Relaxed point defects in BaLa2Te5O14 (C2/c)

Each is one defect in a periodic cell, named by the atoms that it adds and removes. Nearby atoms may have rearranged, and its site needn't be the most stable one. Unless it was free, the lattice is the bulk crystal's, which may come from another functional.

One interstitial H atom (Ba2HLa4O28Te10, net moment 1 μB), relaxed in r2SCAN with the lattice free:
45
Lattice="-4.0805 -0.0168 12.8068 4.0736 -6.0117 -12.8011 13.6541 -9.0155 -12.8237" pbc="T T T"
Te 14.822 -13.527 -19.603
O 13.793 -13.267 -18.016
Te 12.361 -10.502 -17.162
O 8.609 -8.927 -15.199
O 11.193 -9.966 -14.18
O 12.694 -12.264 -13.915
Te 12.691 -10.537 -13.204
O 7.614 -7.716 -12.835
H 8.588 -7.581 -12.816
O 11.691 -10.747 -11.601
Te 10.304 -7.532 -10.76
O 8.974 -8.861 -10.584
La 6.737 -7.389 -10.593
O 4.394 -6.599 -10.162
O 11.343 -9.599 -9.062
O 6.674 -9.135 -8.745
La 9.015 -10.389 -8.569
O 6.823 -5.835 -8.568
O 9.251 -8.046 -7.801
O 10.781 -11.832 -7.543
O 5.472 -4.436 -6.565
Ba 6.91 -7.584 -6.406
O 8.411 -10.428 -6.202
O 3.024 -3.284 -5.4
O 4.559 -6.962 -5.166
La 4.745 -4.65 -4.264
O 6.896 -9.228 -4.199
O 7.067 -5.932 -4.126
O 2.353 -5.44 -3.732
Te 1.019 -4.259 -3.184
O 9.246 -8.426 -2.711
Te 3.256 -7.483 -2.371
O 4.689 -6.22 -2.264
La 6.873 -7.674 -2.211
O 1.894 -4.326 -1.231
Ba 4.69 -4.466 -0.067
O 6.19 -7.535 0.172
Te 0.889 -4.521 0.381
O 0.926 -2.791 1.071
O 2.396 -5.116 1.32
O 5.001 -6.129 2.323
Te -0.996 -1.766 3.203
Te 1.385 -4.542 4.397
O -0.067 -1.742 5.129
Te -1.06 -1.55 6.759

Mg in place of one La atom (Ba4La7MgO56Te20, charge -1), loosely relaxed in r2SCAN:
88
Lattice="-9.5662 -3.0282 0.0265 0 -12.113 0 5.4908 -3.0282 12.6616" pbc="T T T"
Ba -4.745 -1.598 0.021
O -3.341 -10.607 0.199
O -3.243 -4.365 0.205
Te -8.579 -7.51 0.309
Te -8.637 -13.578 0.419
O -8.71 -11.856 1.139
O -8.651 -5.804 1.082
O -1.925 -7.749 1.196
O -1.91 -1.647 1.17
O -7.155 -14.065 1.445
O -7.17 -8.09 1.412
Te -3.386 -4.549 2.042
Te -3.42 -10.644 2.056
O -4.762 -5.851 2.078
O -4.816 -11.916 2.188
La -6.953 -10.42 2.16
La -6.925 -4.339 2.155
O -4.607 -9.19 2.318
O -4.595 -3.116 2.365
O 0.293 -12.71 2.65
O 0.295 -6.641 2.641
Te -1.048 -1.796 3.105
Te -1.033 -7.825 3.175
O -2.377 -12.759 3.696
O -2.365 -6.642 3.697
O -7.027 -6.146 4.044
O -6.914 -14.977 4.204
O -6.876 -8.88 4.165
La -4.715 -7.402 4.161
La -4.763 -13.479 4.259
O -7.111 -12.275 4.278
Te 1.321 -4.547 4.285
Te 1.25 -10.706 4.494
O -4.472 -5.066 4.935
O -4.419 -11.192 5.026
O -0.136 -14.003 5.096
O -2.992 -8.878 5.144
O -0.128 -7.779 5.123
O -2.98 -14.919 5.291
Te -2.872 -10.572 5.917
Te -2.979 -4.555 5.957
O 1.259 -4.575 6.14
O 1.131 -11.016 6.327
Ba 2.727 -7.515 6.355
Ba -6.821 -4.545 6.353
O -5.313 -7.509 6.519
O -5.422 -13.697 6.558
Te -1.168 -13.753 6.674
Te -1.174 -7.564 6.713
O -1.246 -9.31 7.319
O -1.302 -3.372 7.375
O -3.872 -10.422 7.54
O -4.026 -4.441 7.558
O 0.352 -13.431 7.731
O 0.31 -6.992 7.696
Te -5.548 -13.612 8.414
Mg 0.611 -11.535 8.372
Te -5.387 -7.516 8.374
O 2.864 -9.13 8.49
La 0.602 -4.661 8.474
O 2.803 -3.197 8.506
O 2.714 -11.949 8.638
O 2.969 -5.918 8.605
O -1.509 -11.555 8.868
O -1.737 -5.457 9.043
Te -2.839 -10.356 9.393
Te -3.078 -16.387 9.516
O -4.14 -11.504 10.062
O -4.382 -5.449 10.119
O 0.494 -15.067 10.448
O 0.664 -12.357 10.365
O 0.718 -6.162 10.439
La 2.815 -13.777 10.537
La 2.898 -7.694 10.504
Te -0.726 -13.618 10.617
O 0.677 -8.844 10.679
Te -0.617 -7.505 10.656
O 3.18 -9.978 11.301
O 3.121 -3.977 11.281
O -2.144 -16.288 11.493
O -1.945 -10.246 11.488
O 4.681 -6.219 11.512
O 4.569 -12.312 11.574
Te 4.639 -4.507 12.243
Te 4.641 -10.589 12.291
O -0.827 -13.423 12.465
O -0.86 -7.18 12.482
Ba 0.749 -10.71 12.578

Mg in place of one La atom (Ba4La7MgO56Te20, charge +1), loosely relaxed in r2SCAN:
88
Lattice="-9.5662 -3.0282 0.0265 0 -12.113 0 5.4908 -3.0282 12.6616" pbc="T T T"
Ba -4.72 -1.495 0.014
O -3.551 -10.55 0.207
Te -8.62 -13.532 0.336
Te -8.583 -7.594 0.314
O -3.241 -4.598 0.252
O -8.294 -11.789 0.907
O -7.085 -8.487 1.022
O -7.126 -14.249 1.203
O -1.861 -7.684 1.21
O -8.451 -6.023 1.314
O -1.888 -1.784 1.333
Te -3.442 -10.599 2.059
Te -3.381 -4.544 2.101
O -4.831 -11.89 2.203
La -6.916 -4.337 2.226
O -4.757 -5.839 2.264
O -4.599 -3.099 2.347
La -6.913 -10.416 2.373
O -4.599 -9.141 2.39
O 0.297 -12.673 2.707
O 0.328 -6.645 2.698
Te -1.03 -7.821 3.166
Te -1.008 -1.74 3.277
O -2.349 -6.654 3.743
O -2.395 -12.733 3.776
O -6.864 -8.775 4.143
O -7.058 -12.134 4.222
O -6.943 -14.835 4.285
La -4.734 -13.458 4.277
La -4.693 -7.373 4.269
O -7.086 -6.078 4.252
Te 1.299 -4.509 4.432
Te 1.278 -10.504 4.593
O -4.369 -11.086 4.939
O -0.098 -7.882 5.126
O -4.525 -5.057 5.118
O -2.916 -14.992 5.334
O -2.842 -8.85 5.345
O -0.184 -13.662 5.391
Te -2.856 -10.624 5.963
Te -2.888 -4.665 5.956
O 1.334 -4.796 6.264
O 1.345 -10.532 6.444
Ba -6.631 -10.396 6.425
Ba 2.668 -13.38 6.476
O -5.262 -13.641 6.582
O -5.294 -7.693 6.582
Te -1.098 -7.664 6.728
Te -1.434 -13.875 6.802
O -1.15 -3.586 7.112
O -1.131 -9.398 7.446
O -3.918 -10.503 7.545
O 0.484 -7.377 7.745
O -3.833 -4.606 7.663
O -0.027 -13.552 8.164
Mg 0.783 -9.526 8.219
Te -5.372 -13.498 8.449
Te -5.348 -7.48 8.424
O 2.77 -9.188 8.499
O 2.843 -3.162 8.497
La 0.707 -4.67 8.561
O 3.248 -12.058 8.738
O 3.016 -5.878 8.765
O -1.739 -11.694 9.009
O -1.584 -5.535 8.97
O -2.814 -14.749 9.281
Te -2.973 -16.562 9.474
Te -2.934 -10.356 9.48
Te -0.59 -13.397 10.051
O -4.378 -5.408 10.15
O -4.329 -11.373 10.173
O 0.561 -8.94 10.244
O 0.514 -14.993 10.302
O 0.802 -12.249 10.483
La 2.835 -13.656 10.575
La 2.92 -7.668 10.579
O 0.697 -6.232 10.551
Te -0.659 -7.563 10.706
O -2.158 -16.488 11.326
O 3.18 -10.021 11.282
O -2.065 -10.184 11.434
O 3.174 -3.867 11.454
O 4.627 -12.335 11.733
O 4.663 -6.18 11.661
Te 4.667 -10.549 12.27
Te 4.641 -4.49 12.418
Ba 0.761 -10.482 12.586
O -0.625 -7.686 12.555

Mg in place of one La atom (Ba4La7MgO56Te20, charge +3), loosely relaxed in r2SCAN:
88
Lattice="-9.5662 -3.0282 0.0265 0 -12.113 0 5.4908 -3.0282 12.6616" pbc="T T T"
Ba -4.585 -7.568 0.234
O -3.426 -10.379 0.283
Te -8.473 -7.615 0.265
O -3.134 -4.669 0.269
Te -8.999 -13.333 0.58
O -8.487 -11.561 0.857
O -7.006 -8.41 1.13
O -1.747 -7.607 1.247
O -8.435 -6 1.196
O -1.792 -1.973 1.364
O -7.625 -13.886 1.962
O -4.842 -11.94 2.113
Te -3.416 -10.673 2.126
Te -3.353 -4.509 2.101
La -6.845 -4.509 2.189
O -4.611 -3.086 2.232
O -4.723 -5.821 2.27
La -6.865 -10.419 2.404
O -4.588 -9.223 2.508
O 0.4 -6.523 2.641
O 0.348 -12.775 2.741
O -0.67 -9.478 2.891
Te -0.944 -7.667 3.117
Te -0.96 -1.9 3.241
O -2.421 -6.747 3.672
O -2.346 -12.908 3.763
Te 1.349 -10.795 3.828
O -7.101 -12.299 4.078
O -7.048 -6.169 4.074
O -6.821 -15.049 4.187
La -4.702 -13.554 4.225
O -6.894 -8.878 4.339
La -4.709 -7.401 4.344
Te 1.309 -4.532 4.472
O -4.367 -11.297 5.002
O -0.205 -7.768 4.959
O -4.493 -4.958 5.045
O -3.054 -8.919 5.313
O -0.115 -13.886 5.359
O -2.875 -14.935 5.495
Te -2.797 -10.674 5.88
Te -3.044 -4.609 6.19
O 1.396 -4.353 6.309
Ba -6.747 -10.725 6.448
O -5.646 -13.753 6.485
Ba 2.705 -1.58 6.458
Te -1.41 -13.846 6.715
Te -1.186 -7.681 6.661
O -5.216 -7.316 6.659
O -1.068 -9.449 7.191
O 0.346 -7.018 7.518
O -1.309 -3.436 7.493
O -3.752 -10.743 7.553
O -4.081 -4.298 7.735
O 0.111 -13.42 8.043
Te -5.295 -13.67 8.299
Te -5.34 -7.52 8.499
La 0.624 -4.739 8.513
O 2.944 -9.311 8.611
O 3.045 -5.98 8.614
O 2.817 -3.254 8.7
O 3.008 -11.945 8.842
O -1.512 -11.733 8.996
O -1.686 -5.539 9.281
Te -2.843 -10.443 9.438
Mg 1.713 -10.52 9.684
Te -3.015 -16.491 9.843
Te -0.506 -13.245 9.856
O -4.221 -11.46 10.141
O 0.516 -14.795 10.28
O -4.399 -5.548 10.306
O 0.781 -12.09 10.54
O 0.794 -6.297 10.467
O 0.8 -8.99 10.591
La 3.013 -7.598 10.596
La 2.86 -13.821 10.672
Te -0.542 -7.644 10.684
O -2 -13.739 10.753
O 3.132 -10.164 11.27
O -1.943 -10.209 11.397
O 4.727 -6.125 11.533
O 3.032 -3.939 11.635
O 4.724 -12.298 11.728
O -2.267 -16.717 11.844
Te 4.731 -10.478 12.231
Te 4.632 -4.501 12.427
O -0.68 -7.359 12.523
Ba 0.511 -16.681 12.612

Mg in place of one La atom (Ba4La7MgO56Te20, atomic moments summing to 0.8 μB), loosely relaxed in r2SCAN:
88
Lattice="-9.5662 -3.0282 0.0265 0 -12.113 0 5.4908 -3.0282 12.6616" pbc="T T T"
O -3.543 -10.465 0.201
O -3.351 -4.538 0.213
Te -8.558 -7.628 0.285
Te -8.644 -13.527 0.377
O -7.086 -8.633 0.901
O -8.528 -11.795 1.08
O -1.888 -7.665 1.212
O -7.172 -14.159 1.351
O -8.326 -6.129 1.361
O -1.91 -1.917 1.408
Te -3.458 -10.597 2.047
Te -3.429 -4.545 2.067
O -4.846 -11.893 2.156
O -4.803 -5.851 2.206
La -6.954 -4.332 2.232
La -6.946 -10.447 2.376
O -4.618 -9.147 2.4
O -4.653 -3.116 2.358
O 0.287 -12.711 2.727
O 0.291 -6.595 2.708
Te -1.044 -7.806 3.159
Te -0.995 -1.737 3.441
O -2.391 -6.667 3.733
O -2.412 -12.705 3.786
O -6.885 -8.792 4.108
O -7.071 -12.143 4.233
O -6.946 -14.846 4.325
La -4.738 -13.461 4.267
La -4.719 -7.386 4.26
O -7.131 -6.105 4.288
Te 1.276 -4.55 4.493
Te 1.271 -10.517 4.613
O -4.38 -11.072 4.917
O -0.119 -7.849 5.131
O -4.589 -5.088 5.066
O -3 -15.006 5.262
O -2.825 -8.869 5.339
O -0.2 -13.488 5.388
Te -2.851 -10.652 5.938
Te -2.956 -4.659 5.903
O 1.465 -4.893 6.304
Ba -6.626 -10.418 6.44
Ba 2.637 -13.404 6.491
O 1.354 -10.506 6.463
O -5.262 -13.562 6.587
O -5.228 -7.69 6.593
Te -1.125 -7.682 6.734
O -0.939 -3.617 6.785
Te -1.399 -13.922 6.898
O -1.137 -9.423 7.436
O -3.901 -10.542 7.532
O -3.85 -4.469 7.597
O 0.458 -7.402 7.755
O 0.059 -13.57 8.163
Mg 0.771 -9.536 8.24
Te -5.32 -7.502 8.442
Te -5.375 -13.509 8.453
O 2.772 -9.203 8.535
La 0.645 -4.64 8.541
O 2.87 -3.184 8.504
O 3.253 -12.072 8.717
O 3.029 -5.893 8.763
O -2.162 -14.687 8.951
O -1.689 -11.695 9.016
O -1.634 -5.404 9.041
Te -3.04 -16.411 9.51
Te -2.911 -10.374 9.46
Te -0.544 -13.435 10.083
O -4.303 -11.39 10.166
O -4.306 -5.573 10.191
O 0.57 -15.017 10.325
O 0.549 -8.927 10.279
O 0.897 -12.281 10.427
O 0.698 -6.226 10.472
La 2.879 -13.728 10.576
La 2.918 -7.646 10.583
Te -0.692 -7.519 10.629
O 3.194 -9.975 11.307
O -2.049 -10.15 11.424
O -2.12 -16.269 11.458
O 3.114 -3.909 11.553
O 4.611 -12.314 11.702
O 4.66 -6.201 11.695
Te 4.67 -10.546 12.292
Ba 0.774 -10.564 12.538
O -0.768 -7.44 12.485
Te 4.587 -4.532 12.514
Ba 0.682 -4.607 12.655

Mg in place of one La atom (Ba4La7MgO56Te20, charge +2, atomic moments summing to 0.8 μB), loosely relaxed in r2SCAN:
88
Lattice="-9.5662 -3.0282 0.0265 0 -12.113 0 5.4908 -3.0282 12.6616" pbc="T T T"
Ba -4.702 -13.6 0.017
O -3.543 -10.562 0.194
O -3.226 -4.612 0.266
Te -8.605 -13.524 0.39
Te -8.615 -7.587 0.354
O -8.283 -11.769 0.908
O -7.112 -8.423 1.102
O -7.098 -14.225 1.234
O -1.878 -7.711 1.231
O -1.898 -1.719 1.236
O -8.5 -5.968 1.267
Te -3.43 -10.594 2.051
Te -3.358 -4.547 2.117
O -4.818 -11.886 2.204
La -6.907 -4.336 2.226
O -4.74 -5.83 2.304
O -4.573 -3.096 2.345
La -6.902 -10.41 2.387
O -4.588 -9.139 2.391
O 0.297 -12.644 2.618
O 0.326 -6.66 2.731
Te -0.998 -1.743 3.141
Te -1.038 -7.829 3.195
O -2.372 -12.769 3.747
O -2.344 -6.651 3.789
O -7.041 -12.133 4.221
O -6.84 -8.779 4.159
O -7.052 -6.087 4.231
O -6.941 -14.84 4.27
La -4.732 -13.465 4.26
La -4.685 -7.358 4.312
Te 1.319 -4.508 4.407
Te 1.287 -10.5 4.579
O -4.348 -11.111 4.96
O -0.112 -7.935 5.155
O -4.537 -5.037 5.231
O -0.113 -13.749 5.282
O -2.838 -2.911 5.299
O -2.849 -8.865 5.404
Te -2.833 -10.654 5.975
Te -2.898 -4.655 6.055
O 1.339 -4.792 6.241
O 1.335 -10.539 6.432
Ba -6.618 -10.404 6.422
Ba 2.625 -13.386 6.464
Te -1.408 -13.886 6.636
O -5.283 -13.67 6.566
O -5.262 -7.679 6.642
Te -1.122 -7.708 6.749
O -1.122 -3.557 7.118
O -1.133 -9.436 7.5
O -3.878 -10.6 7.581
O -3.804 -4.286 7.747
O 0.472 -7.383 7.752
O -0.004 -13.484 8.057
Mg 0.797 -9.526 8.212
Te -5.407 -13.533 8.429
O 2.781 -9.187 8.494
Te -5.382 -7.474 8.482
La 0.701 -4.742 8.511
O 2.799 -3.163 8.517
O 3.13 -12.038 8.736
O 2.997 -5.897 8.77
O -1.613 -5.501 8.955
O -1.771 -11.825 9.057
O -2.579 -14.639 9.431
Te -2.921 -16.479 9.543
Te -2.966 -10.424 9.524
Te -0.623 -13.399 9.867
O -4.374 -5.316 10.127
O 0.384 -14.989 10.246
O -4.355 -11.438 10.191
O 0.552 -8.954 10.243
O 0.698 -12.262 10.495
La 2.833 -13.616 10.579
La 2.889 -7.688 10.59
O 0.681 -6.241 10.558
Te -0.668 -7.577 10.708
O 3.146 -10.046 11.295
O -2.134 -16.52 11.37
O -2.097 -10.266 11.438
O 3.176 -3.855 11.353
O 4.666 -6.169 11.589
O 4.65 -12.316 11.705
Te 4.641 -10.542 12.292
Te 4.649 -4.466 12.321
Ba 0.738 -10.476 12.626
O -0.629 -7.724 12.554

One O vacancy (Ba4La8O55Te20), relaxed in r2SCAN:
87
Lattice="-9.5662 -3.0282 0.0265 9.5662 -9.0847 -0.0265 5.4908 -15.1412 12.6616" pbc="T T T"
Ba -4.8 -7.541 0.016
O 6.242 -7.565 0.113
O -3.293 -4.671 0.201
Te 0.917 -10.589 0.382
Te 0.923 -4.514 0.371
O 0.901 -8.874 1.111
O 0.87 -2.792 1.113
O 7.627 -10.73 1.208
O -1.952 -7.811 1.212
O 2.413 -11.149 1.364
O 2.394 -5.048 1.416
Te 6.18 -7.592 1.967
Te -3.373 -4.591 2.048
La 2.653 -13.486 2.136
O 4.818 -8.904 2.095
La 2.648 -7.407 2.124
O 4.994 -12.217 2.249
O -4.758 -5.874 2.217
O -4.589 -9.183 2.282
O 0.318 -12.68 2.642
O 0.303 -6.672 2.651
Te 8.556 -10.838 3.129
Te -1.029 -7.851 3.175
O -2.337 -12.708 3.748
O -2.348 -6.667 3.729
O 2.57 -9.182 4.021
O 2.536 -15.247 4.085
La 4.886 -10.455 4.143
O 2.728 -11.927 4.165
La -4.697 -7.44 4.218
O 2.712 -5.879 4.153
Te 1.33 -16.702 4.289
Te 1.365 -10.615 4.316
O -4.459 -11.111 4.865
O 5.103 -14.188 4.991
O -0.094 -7.849 5.149
O -0.077 -13.825 5.167
O 6.67 -11.94 5.19
O -2.908 -8.885 5.245
Te -2.97 -10.635 5.893
Te 6.613 -13.644 5.953
O 1.213 -16.787 6.142
O 1.356 -10.611 6.17
Ba 2.712 -13.621 6.332
Ba -6.796 -10.583 6.346
O 4.252 -16.671 6.52
O 4.343 -10.489 6.494
Te 8.441 -16.758 6.716
Te -1.18 -13.639 6.702
O 5.556 -19.557 7.448
O 8.456 -18.507 7.394
O -1.105 -15.338 7.458
O 5.591 -13.35 7.536
O 9.931 -16.205 7.715
O 0.219 -12.934 7.742
Te 4.157 -16.642 8.374
Te -5.34 -13.579 8.371
O 2.83 -21.382 8.481
La 10.307 -19.748 8.454
La 0.614 -16.844 8.472
O 2.769 -15.334 8.482
O 2.937 -18.076 8.627
O 2.991 -11.99 8.58
O 7.834 -14.537 8.936
Te 6.573 -19.52 9.425
Te -3.041 -16.377 9.525
O 5.189 -14.518 10.034
O 5.155 -20.633 10.068
O 10.212 -21.311 10.44
O 10.094 -18.068 10.354
O 0.489 -14.992 10.365
La 2.888 -19.831 10.53
O 0.668 -18.355 10.512
La 2.857 -13.761 10.509
Te 8.858 -22.63 10.582
Te -0.697 -19.668 10.645
O 3.068 -22.212 11.28
O 3.094 -16.092 11.304
O 7.486 -19.439 11.485
O -2.114 -16.429 11.485
O 4.626 -24.444 11.567
O 4.527 -18.411 11.682
Te 4.568 -22.717 12.279
Te 4.588 -16.661 12.288
O 8.724 -22.598 12.426
O -0.782 -19.654 12.499
Ba 0.692 -16.659 12.648
